Relaxed structures: I41/a BaMoO4(001) on P4mm BaTiO3(100)

1 cell of BaMoO4(001) on 2 of BaTiO3(100), with [010] along [011]; the film is strained by +2.2% and +0.6% in the plane and −2.1% along its normal. The learned potential PET-MAD placed the film on the substrate, for up to three pairs of terminations. DFT then relaxed up to 6 Å on each side of the interface, with the rest of the substrate held and the rest of the film rigid, and the same atoms of each slab alone.

The interface (16 Ba, 6 Mo, 54 O and 10 Ti atoms), relaxed in r2SCAN+rVV10:
86
Lattice="3.9762 4.0379 0 -3.9762 4.0379 0 0 0 50.4" pbc="T T F"
Ba 0.01 0.02 6.695
Ba 0.01 4.058 6.695
O -1.995 6.006 6.65
O 1.981 6.006 6.65
Ti -1.972 2.074 8.543
Ti 2.004 2.074 8.543
O -0.008 1.98 8.561
O -1.99 3.969 8.553
O 1.986 3.969 8.553
O -0.008 6.018 8.561
Ba 0.004 0.014 10.6
Ba 0.004 4.052 10.6
O -1.99 6.01 10.59
O 1.986 6.01 10.59
O 0 1.974 12.561
Ti -1.988 2.087 12.561
Ti 1.988 2.087 12.561
O -1.988 3.953 12.561
O 1.988 3.953 12.561
O 0 6.012 12.561
Ba 0 0.013 14.549
Ba 0 4.051 14.549
O -1.988 6.012 14.549
O 1.988 6.012 14.549
O 0 1.974 16.537
Ti -1.988 2.087 16.537
Ti 1.988 2.087 16.537
O -1.988 3.953 16.537
O 1.988 3.953 16.537
O 0 6.012 16.537
Ba 0 0.013 18.525
Ba 0 4.051 18.525
O -1.988 6.012 18.525
O 1.988 6.012 18.525
O 0.044 1.97 20.54
Ti -2.057 2.103 20.499
Ti 1.927 2.103 20.503
O -1.972 3.943 20.516
O 2.004 3.946 20.499
O 0.041 6.01 20.482
Ba 3.937 4.035 22.546
Ba -0.003 4.083 22.548
O -1.899 6.028 22.499
O 1.938 5.991 22.505
O 0.029 1.978 24.277
Ti 1.851 2.091 24.41
Ti -2.003 2.163 24.414
O -1.948 3.946 24.398
O 2.018 3.86 24.556
O 0.128 5.964 24.717
O 1.477 1.562 26.492
O -1.44 2.009 26.501
Ba 0.042 5.309 27.257
Mo -0.018 1.523 27.452
O 3.621 3.978 28.172
O 0.226 2.83 28.613
O -1.63 4.843 29.431
O 1.596 6.008 29.486
Mo -1.929 3.407 30.433
Ba 2.082 3.418 30.454
O -0.497 3.063 31.433
O -3.346 3.801 31.432
O 1.491 5.081 32.536
O -1.358 5.823 32.535
Ba 0.067 1.413 33.53
Mo 0.065 5.449 33.53
O -0.304 4.015 34.514
O 0.435 6.881 34.514
O 1.687 1.997 35.636
O 2.424 4.864 35.634
Ba -1.923 3.431 36.619
Mo 2.055 3.431 36.62
O 0.63 3.801 37.614
O -0.497 7.101 37.615
O -1.358 1.785 38.717
O -2.485 5.081 38.718
Mo 0.066 1.413 39.709
Ba 0.066 5.453 39.716
O 0.451 2.849 40.683
O 3.659 4.014 40.685
O -1.575 4.935 41.822
O 1.71 5.968 41.82
Mo -1.925 3.433 42.746
Ba 2.051 3.435 42.796
O -0.509 3.143 43.739
O -3.344 3.722 43.734

The strained slab of I41/a BaMoO4(001) alone (6 Ba, 6 Mo and 24 O atoms), relaxed in r2SCAN+rVV10:
36
Lattice="3.9762 4.0379 0 -3.9762 4.0379 0 0 0 30.72" pbc="T T F"
O -1.368 1.747 6.702
O -2.506 5.209 6.696
Ba 0.051 5.494 7.64
Mo 0.053 1.456 7.689
O 0.401 2.957 8.616
O 3.689 3.99 8.614
O -1.548 4.911 9.753
O 1.663 6.074 9.751
Mo -1.931 3.473 10.725
Ba 2.044 3.477 10.72
O -0.507 3.106 11.718
O -3.356 3.843 11.717
O 1.481 5.123 12.821
O -1.368 5.865 12.82
Ba 0.057 1.455 13.816
Mo 0.055 5.491 13.815
O -0.314 4.057 14.799
O 0.425 6.923 14.8
O 1.677 2.039 15.921
O 2.414 4.906 15.919
Ba -1.932 3.473 16.905
Mo 2.045 3.473 16.905
O 0.62 3.843 17.899
O -0.507 7.144 17.9
O -1.368 1.827 19.002
O -2.495 5.123 19.003
Mo 0.056 1.455 19.995
Ba 0.056 5.495 20.001
O 0.441 2.891 20.968
O 3.649 4.057 20.971
O -1.585 4.977 22.108
O 1.7 6.01 22.106
Mo -1.934 3.475 23.032
Ba 2.041 3.477 23.082
O -0.519 3.185 24.024
O -3.354 3.764 24.019

The interface (16 Ba, 6 Mo, 54 O and 10 Ti atoms), relaxed in r2SCAN+rVV10:
86
Lattice="3.9762 4.0379 0 -3.9762 4.0379 0 0 0 51.2" pbc="T T F"
O 0.096 1.929 6.815
O -1.941 3.887 6.837
O 2.035 3.887 6.837
O 0.096 5.967 6.815
Ti -2.064 2.096 6.947
Ti 1.912 2.096 6.947
Ba -0.019 4.047 8.748
Ba 3.957 4.047 8.748
O -1.966 6.004 8.827
O 2.011 6.004 8.827
O 0.048 1.962 10.815
Ti -2.057 2.101 10.833
Ti 1.919 2.101 10.833
O -1.969 3.935 10.817
O 2.007 3.935 10.817
O 0.048 6 10.815
Ba 0 0.013 12.801
Ba 0 4.051 12.801
O -1.988 6.012 12.801
O 1.988 6.012 12.801
O 0 1.974 14.789
Ti -1.988 2.087 14.789
Ti 1.988 2.087 14.789
O -1.988 3.953 14.789
O 1.988 3.953 14.789
O 0 6.012 14.789
Ba 0 0.013 16.777
Ba 0 4.051 16.777
O -1.988 6.012 16.777
O 1.988 6.012 16.777
O 0 1.974 18.765
Ti -1.988 2.087 18.765
Ti 1.988 2.087 18.765
O -1.988 3.953 18.765
O 1.988 3.953 18.765
O 0 6.012 18.765
Ba -0.001 0.011 20.733
Ba 0.005 4.056 20.735
O -1.988 6.011 20.726
O 1.982 6.014 20.77
O -0.03 1.989 22.74
Ti -1.962 2.091 22.764
Ti 1.991 2.083 22.79
O -1.993 3.953 22.75
O 1.984 3.99 22.795
O 0.011 6.04 22.779
Ba 3.97 4.043 24.645
O -2.038 5.942 24.601
Ba 0.014 4.101 24.656
O -1.94 2.026 24.863
O -0.466 6.393 26.97
O 0.683 3.025 27.076
Ba -1.877 2.222 27.712
Mo 2.074 2.443 27.989
O -2.309 4.862 28.635
O 2.417 3.788 29.099
O 0.487 5.761 29.9
O -0.247 2.901 29.968
Ba 0.229 0.311 30.948
Mo 0.198 4.335 30.921
O 1.631 3.994 31.921
O -1.218 4.731 31.92
O -0.357 1.973 33.025
O 0.77 6.753 33.023
Mo -1.783 2.341 34.018
Ba 2.195 2.343 34.019
O -1.413 3.773 35.003
O 1.823 4.945 35.002
O 0.576 1.756 36.123
O -0.161 6.965 36.124
Mo 0.206 0.324 37.108
Ba 0.205 4.361 37.108
O -2.345 3.994 38.103
O 2.758 4.731 38.102
O 0.77 2.715 39.205
O -0.357 6.011 39.207
Ba -1.782 2.345 40.204
Mo 2.194 2.343 40.198
O 2.578 3.779 41.171
O -2.165 4.945 41.174
O -0.139 2.86 42.309
O 0.552 5.865 42.311
Mo 0.203 4.363 43.235
Ba 0.203 0.327 43.285
O 1.619 4.073 44.227
O -1.217 4.652 44.222
